Relaxed structures: P4/nmm BiOBr(001) on Pm-3m SrTiO3(100)

5 cells of BiOBr(001) on 5 of SrTiO3(100), with [1-20] along [012]; the film is strained by −0.6% and −0.6% in the plane and +1.3% along its normal. The learned potential PET-MAD placed the film on the substrate, for up to three pairs of terminations. DFT then relaxed up to 6 Å on each side of the interface, with the rest of the substrate held and the rest of the film rigid, and the same atoms of each slab alone.

The interface (30 Bi, 30 Br, 105 O, 25 Sr and 25 Ti atoms), relaxed in r2SCAN+rVV10:
215
Lattice="3.902 7.804 0 -7.804 3.902 0 0 0 56" pbc="T T F"
O -3.856 1.979 6.686
O 0.046 1.979 6.686
O -5.815 3.936 6.68
O -1.913 3.936 6.68
O -3.856 5.881 6.686
O 0.046 5.881 6.686
O -5.815 7.838 6.68
O -1.913 7.838 6.68
O 1.989 7.838 6.68
O -3.856 9.783 6.686
Ti -2.012 1.905 6.774
Ti -5.914 5.807 6.774
Ti -2.012 5.807 6.774
Ti 1.89 5.807 6.774
Ti -2.012 9.709 6.774
Sr -3.937 3.886 8.514
Sr -0.035 3.886 8.514
Sr -3.937 7.788 8.514
Sr -0.035 7.788 8.514
Sr 3.867 7.788 8.514
O -1.932 1.957 8.614
O -5.834 5.859 8.614
O -1.932 5.859 8.614
O 1.97 5.859 8.614
O -1.932 9.761 8.614
Ti -1.994 1.948 10.582
O -3.88 1.952 10.565
O 0.022 1.952 10.565
O -5.825 3.902 10.565
O -1.923 3.902 10.565
Ti -5.896 5.85 10.582
Ti -1.994 5.85 10.582
Ti 1.908 5.85 10.582
O -3.88 5.854 10.565
O 0.022 5.854 10.565
O -5.825 7.804 10.565
O -1.923 7.804 10.565
O 1.979 7.804 10.565
O -3.88 9.755 10.565
Ti -1.994 9.752 10.582
Sr 0 0 12.504
O -1.951 1.951 12.504
Sr -3.902 3.902 12.504
Sr 0 3.902 12.504
O -5.853 5.853 12.504
O -1.951 5.853 12.504
O 1.951 5.853 12.504
Sr -3.902 7.804 12.504
Sr 0 7.804 12.504
O -1.951 9.755 12.504
O -3.902 1.951 14.455
Ti -1.951 1.951 14.455
O 0 1.951 14.455
O -5.853 3.902 14.455
O -1.951 3.902 14.455
O 1.951 3.902 14.455
Ti -5.853 5.853 14.455
O -3.902 5.853 14.455
Ti -1.951 5.853 14.455
O 0 5.853 14.455
Ti 1.951 5.853 14.455
O -1.951 7.804 14.455
O 1.951 7.804 14.455
O -3.902 9.755 14.455
Ti -1.951 9.755 14.455
Sr 0 0 16.406
O -1.951 1.951 16.406
Sr -3.902 3.902 16.406
Sr 0 3.902 16.406
O -5.853 5.853 16.406
O -1.951 5.853 16.406
O 1.951 5.853 16.406
Sr -3.902 7.804 16.406
Sr 0 7.804 16.406
O -1.951 9.755 16.406
O -3.902 1.951 18.357
Ti -1.951 1.951 18.357
O 0 1.951 18.357
O -5.853 3.902 18.357
O -1.951 3.902 18.357
O 1.951 3.902 18.357
Ti -5.853 5.853 18.357
O -3.902 5.853 18.357
Ti -1.951 5.853 18.357
O 0 5.853 18.357
Ti 1.951 5.853 18.357
O -1.951 7.804 18.357
O 1.951 7.804 18.357
O -3.902 9.755 18.357
Ti -1.951 9.755 18.357
O -1.957 1.947 20.297
Sr -3.902 3.899 20.264
Sr -0.003 3.902 20.262
O -5.853 5.846 20.282
O -1.947 5.855 20.289
O 1.949 5.864 20.288
Sr -3.9 7.803 20.261
Sr -0.002 7.804 20.265
Sr 3.9 7.802 20.264
O -1.944 9.757 20.295
O 0.003 1.942 22.245
O 1.949 3.902 22.216
O -3.898 5.853 22.233
Ti -1.949 1.947 22.314
O -3.899 1.95 22.285
O -5.846 3.904 22.256
O -1.95 3.899 22.26
Ti 1.946 5.846 22.299
Ti -5.852 5.852 22.29
Ti -1.955 5.851 22.306
O -0.004 5.857 22.252
O -1.948 7.81 22.263
O 1.945 7.801 22.273
O -3.904 9.762 22.251
Ti -1.956 9.756 22.313
Sr -3.903 3.902 24.015
Sr 0.005 3.898 24.005
Sr -3.912 7.8 24.001
Sr -0.005 7.799 24.016
Sr 3.899 7.802 24.018
O -1.912 1.945 24.214
O 1.936 5.807 24.193
O -5.83 5.886 24.179
O -1.966 5.858 24.199
O -1.974 9.778 24.211
Br -3.852 2.275 27.184
Br -0.696 4.593 27.208
Br -6.207 5.348 27.234
Br 2.416 6.992 27.201
Br -3.08 7.722 27.211
Bi -1.109 1.862 28.789
Bi 2.006 4.213 28.813
Bi -3.46 4.99 28.821
Bi -0.329 7.34 28.832
Bi -2.672 10.47 28.797
O 0.837 5.78 30.047
O -1.891 6.166 30.047
O 0.055 0.313 30.059
O 0.453 3.048 30.056
O -2.285 3.438 30.054
O -5.014 3.821 30.054
O -4.622 6.552 30.051
O 1.224 8.508 30.051
O -1.502 8.893 30.052
O -4.239 9.285 30.055
Bi -3.841 2.265 31.31
Bi -0.727 4.598 31.309
Bi -6.19 5.388 31.307
Bi 2.405 6.944 31.309
Bi -3.065 7.733 31.309
Br -1.113 1.874 32.863
Br 2.009 4.215 32.863
Br -3.454 4.995 32.863
Br -0.333 7.337 32.863
Br -2.674 10.458 32.863
Br -3.845 2.268 35.464
Br -0.724 4.609 35.464
Br -6.186 5.389 35.464
Br 2.398 6.95 35.464
Br -3.065 7.73 35.464
Bi -1.116 1.876 37.029
Bi 2.006 4.218 37.029
Bi -3.457 4.998 37.029
Bi -0.336 7.339 37.029
Bi -2.677 10.461 37.029
O 0.055 0.315 38.288
O 0.445 3.046 38.288
O -2.286 3.436 38.288
O -5.018 3.827 38.288
O 0.836 5.777 38.288
O -1.897 6.168 38.288
O -4.627 6.558 38.288
O 1.225 8.509 38.288
O -1.505 8.899 38.288
O -4.238 9.29 38.288
Bi -3.842 2.268 39.547
Bi -0.721 4.609 39.547
Bi -6.184 5.39 39.547
Bi 2.401 6.95 39.547
Bi -3.062 7.731 39.547
Br -1.113 1.874 41.113
Br 2.009 4.215 41.113
Br -3.454 4.995 41.113
Br -0.333 7.337 41.113
Br -2.674 10.458 41.113
Br -3.845 2.268 43.715
Br -0.724 4.609 43.715
Br -6.186 5.389 43.715
Br 2.398 6.95 43.715
Br -3.065 7.73 43.715
Bi -1.118 1.879 45.265
Bi 2.004 4.22 45.265
Bi -3.459 5 45.265
Bi -0.337 7.341 45.265
Bi -2.679 10.463 45.265
O 0.055 0.316 46.522
O 0.442 3.05 46.52
O -2.286 3.437 46.522
O -5.021 3.831 46.52
O 0.835 5.779 46.522
O -1.899 6.172 46.52
O -4.627 6.559 46.522
O 1.222 8.513 46.52
O -1.506 8.9 46.522
O -4.241 9.293 46.52
Bi -3.848 2.269 47.77
Bi -0.726 4.611 47.77
Bi -6.189 5.391 47.77
Bi 2.395 6.952 47.77
Bi -3.068 7.732 47.77
Br -1.116 1.878 49.376
Br 2.006 4.219 49.376
Br -3.457 4.999 49.376
Br -0.336 7.341 49.376
Br -2.677 10.462 49.376

The strained slab of P4/nmm BiOBr(001) alone (30 Bi, 30 Br and 30 O atoms), relaxed in r2SCAN+rVV10:
90
Lattice="3.902 7.804 0 -7.804 3.902 0 0 0 35.84" pbc="T T F"
Br -3.84 2.263 6.836
Br -0.719 4.604 6.836
Br -6.181 5.384 6.836
Br 2.403 6.945 6.836
Br -3.06 7.725 6.836
Bi -1.109 1.875 8.439
Bi 2.013 4.216 8.439
Bi -3.45 4.996 8.439
Bi -0.329 7.338 8.439
Bi -2.67 10.459 8.439
O 0.059 0.313 9.69
O 0.45 3.045 9.689
O -2.282 3.435 9.69
O -5.013 3.825 9.689
O 0.84 5.776 9.69
O -1.891 6.167 9.689
O -4.623 6.557 9.69
O 1.231 8.508 9.689
O -1.501 8.898 9.69
O -4.232 9.288 9.689
Bi -3.842 2.266 10.943
Bi -0.721 4.608 10.943
Bi -6.184 5.388 10.943
Bi 2.401 6.949 10.943
Bi -3.062 7.729 10.943
Br -1.109 1.875 12.491
Br 2.013 4.216 12.491
Br -3.45 4.996 12.491
Br -0.328 7.337 12.491
Br -2.67 10.459 12.491
Br -3.841 2.268 15.093
Br -0.72 4.609 15.093
Br -6.182 5.39 15.093
Br 2.402 6.95 15.093
Br -3.061 7.731 15.093
Bi -1.112 1.877 16.658
Bi 2.01 4.218 16.658
Bi -3.453 4.999 16.658
Bi -0.331 7.34 16.658
Bi -2.673 10.461 16.658
O 0.06 0.315 17.917
O 0.449 3.047 17.917
O -2.282 3.437 17.917
O -5.014 3.827 17.917
O 0.84 5.778 17.917
O -1.892 6.169 17.917
O -4.623 6.558 17.917
O 1.229 8.51 17.917
O -1.501 8.9 17.917
O -4.234 9.29 17.917
Bi -3.838 2.269 19.175
Bi -0.717 4.61 19.175
Bi -6.179 5.39 19.175
Bi 2.405 6.951 19.175
Bi -3.058 7.731 19.175
Br -1.109 1.875 20.742
Br 2.013 4.216 20.742
Br -3.45 4.996 20.742
Br -0.328 7.337 20.742
Br -2.67 10.459 20.742
Br -3.841 2.268 23.343
Br -0.72 4.609 23.343
Br -6.182 5.39 23.343
Br 2.402 6.95 23.343
Br -3.061 7.731 23.343
Bi -1.114 1.879 24.894
Bi 2.008 4.22 24.894
Bi -3.455 5.001 24.894
Bi -0.333 7.342 24.894
Bi -2.674 10.463 24.894
O 0.446 3.051 26.148
O -5.017 3.831 26.148
O -1.895 6.172 26.148
O 1.226 8.514 26.148
O -4.236 9.294 26.148
O 0.059 0.316 26.151
O -2.282 3.438 26.151
O 0.84 5.779 26.151
O -4.623 6.559 26.151
O -1.502 8.901 26.151
Bi -3.844 2.27 27.399
Bi -0.722 4.611 27.399
Bi -6.185 5.391 27.399
Bi 2.4 6.952 27.399
Bi -3.063 7.733 27.399
Br -1.112 1.878 29.004
Br 2.01 4.22 29.004
Br -3.453 5 29.004
Br -0.331 7.341 29.004
Br -2.673 10.463 29.004

The interface (30 Bi, 30 Br, 105 O, 25 Sr and 25 Ti atoms), relaxed in r2SCAN+rVV10:
215
Lattice="3.902 7.804 0 -7.804 3.902 0 0 0 56" pbc="T T F"
O -1.954 1.948 6.733
O -5.856 5.85 6.733
O -1.954 5.85 6.733
O 1.948 5.85 6.733
O -1.954 9.752 6.733
Sr -7.8 3.904 6.941
Sr -3.898 3.904 6.941
Sr 0.004 3.904 6.941
Sr -3.898 7.806 6.941
Sr 0.004 7.806 6.941
Ti -1.95 1.952 8.633
Ti -5.852 5.854 8.633
Ti -1.95 5.854 8.633
Ti 1.952 5.854 8.633
Ti -1.95 9.756 8.633
O -0.001 1.949 8.679
O -5.854 3.9 8.678
O -1.952 3.9 8.678
O 1.95 3.9 8.678
O -3.903 5.851 8.679
O -0.001 5.851 8.679
O -1.952 7.802 8.678
O 1.95 7.802 8.678
O -3.903 9.753 8.679
O -0.001 9.753 8.679
O -1.952 1.949 10.644
O -5.854 5.851 10.644
O -1.952 5.851 10.644
O 1.95 5.851 10.644
O -1.952 9.753 10.644
Sr -7.802 3.903 10.687
Sr -3.9 3.903 10.687
Sr 0.002 3.903 10.687
Sr -3.9 7.805 10.687
Sr 0.002 7.805 10.687
O -3.902 1.951 12.579
Ti -1.951 1.951 12.579
O 0 1.951 12.579
O -5.853 3.902 12.579
O -1.951 3.902 12.579
O 1.951 3.902 12.579
Ti -5.853 5.853 12.579
O -3.902 5.853 12.579
Ti -1.951 5.853 12.579
O 0 5.853 12.579
Ti 1.951 5.853 12.579
O -1.951 7.804 12.579
O 1.951 7.804 12.579
O -3.902 9.755 12.579
Ti -1.951 9.755 12.579
Sr 0 0 14.53
O -1.951 1.951 14.53
Sr -3.902 3.902 14.53
Sr 0 3.902 14.53
O -5.853 5.853 14.53
O -1.951 5.853 14.53
O 1.951 5.853 14.53
Sr -3.902 7.804 14.53
Sr 0 7.804 14.53
O -1.951 9.755 14.53
O -3.902 1.951 16.481
Ti -1.951 1.951 16.481
O 0 1.951 16.481
O -5.853 3.902 16.481
O -1.951 3.902 16.481
O 1.951 3.902 16.481
Ti -5.853 5.853 16.481
O -3.902 5.853 16.481
Ti -1.951 5.853 16.481
O 0 5.853 16.481
Ti 1.951 5.853 16.481
O -1.951 7.804 16.481
O 1.951 7.804 16.481
O -3.902 9.755 16.481
Ti -1.951 9.755 16.481
Sr 0 0 18.432
O -1.951 1.951 18.432
Sr -3.902 3.902 18.432
Sr 0 3.902 18.432
O -5.853 5.853 18.432
O -1.951 5.853 18.432
O 1.951 5.853 18.432
Sr -3.902 7.804 18.432
Sr 0 7.804 18.432
O -1.951 9.755 18.432
Ti -1.987 1.976 20.35
O 0.023 1.935 20.373
O -5.836 3.889 20.397
O -1.929 3.897 20.37
O -3.885 5.838 20.354
O 0.017 5.84 20.398
Ti -5.883 5.883 20.36
Ti -1.989 5.878 20.363
Ti 1.924 5.875 20.36
O -5.836 7.792 20.355
O -1.93 7.795 20.357
O 1.967 7.787 20.37
O -3.888 9.744 20.353
O 0.009 9.746 20.372
Ti -1.986 9.773 20.361
O -1.931 1.936 22.277
O 2.01 5.794 22.336
O -5.788 5.876 22.338
O -1.972 5.88 22.343
O -1.982 9.703 22.341
Sr -0.011 0.011 22.407
Sr -3.934 3.935 22.432
Sr -0.019 3.936 22.417
Sr -0.043 7.814 22.425
Sr -3.925 7.824 22.456
Ti -2.001 1.997 24.099
O 0.028 1.924 24.163
O -5.824 3.864 24.229
O -1.917 3.853 24.174
O 0.053 5.822 24.227
Ti -5.919 5.913 24.186
Ti -2.015 5.902 24.2
Ti 1.9 5.915 24.18
O 1.992 7.779 24.165
O 0.049 9.72 24.169
Ti -2.005 9.809 24.192
O -3.861 5.809 24.318
O -5.825 7.762 24.313
O -1.905 7.756 24.321
O -3.856 9.727 24.321
Br -1.552 4.777 27.179
Br -6.93 5.49 27.191
Br 1.594 6.975 27.197
Br -3.881 7.822 27.231
Br -0.829 10.148 27.186
Bi -1.93 1.97 28.806
Bi 1.214 4.319 28.76
Bi -4.277 5.111 28.757
Bi -1.167 7.421 28.758
Bi -3.478 10.534 28.763
O -0.763 0.421 30.014
O -0.38 3.137 30.013
O -3.093 3.522 30.012
O -5.83 3.922 30.025
O 0.023 5.869 30.024
O -2.71 6.264 30.028
O -5.436 6.651 30.027
O 0.423 8.609 30.013
O -2.32 8.992 30.028
O -5.052 9.38 30.028
Bi -4.662 2.366 31.27
Bi -1.534 4.705 31.272
Bi -6.998 5.477 31.27
Bi 1.578 7.04 31.27
Bi -3.879 7.823 31.281
Br -1.928 1.97 32.833
Br 1.194 4.311 32.833
Br -4.269 5.092 32.833
Br -1.148 7.433 32.833
Br -3.489 10.555 32.833
Br -4.66 2.364 35.435
Br -1.539 4.705 35.435
Br -7.002 5.485 35.435
Br 1.583 7.046 35.435
Br -3.88 7.827 35.435
Bi -1.931 1.973 37
Bi 1.19 4.314 37
Bi -4.272 5.094 37
Bi -1.151 7.435 37
Bi -3.492 10.557 37
O -0.76 0.411 38.259
O -0.371 3.143 38.259
O -3.101 3.532 38.259
O -5.833 3.923 38.259
O 0.021 5.874 38.259
O -2.712 6.264 38.259
O -5.442 6.654 38.259
O 0.41 8.605 38.259
O -2.321 8.995 38.259
O -5.053 9.386 38.259
Bi -4.657 2.364 39.517
Bi -1.536 4.705 39.517
Bi -6.999 5.486 39.517
Bi 1.586 7.047 39.517
Bi -3.877 7.827 39.517
Br -1.928 1.97 41.084
Br 1.194 4.311 41.084
Br -4.269 5.092 41.084
Br -1.148 7.433 41.084
Br -3.489 10.555 41.084
Br -4.66 2.364 43.685
Br -1.539 4.705 43.685
Br -7.002 5.485 43.685
Br 1.583 7.046 43.685
Br -3.88 7.827 43.685
Bi -1.933 1.975 45.236
Bi 1.189 4.316 45.236
Bi -4.274 5.096 45.236
Bi -1.152 7.438 45.236
Bi -3.494 10.559 45.236
O -0.76 0.412 46.493
O -0.373 3.146 46.49
O -3.101 3.534 46.493
O -5.836 3.927 46.49
O 0.02 5.875 46.493
O -2.715 6.268 46.49
O -5.442 6.655 46.493
O 0.407 8.609 46.49
O -2.321 8.996 46.493
O -5.056 9.39 46.49
Bi -4.663 2.366 47.741
Bi -1.541 4.707 47.741
Bi -7.004 5.487 47.741
Bi 1.58 7.048 47.741
Bi -3.883 7.828 47.741
Br -1.931 1.974 49.346
Br 1.19 4.315 49.346
Br -4.272 5.096 49.346
Br -1.151 7.437 49.346
Br -3.492 10.558 49.346
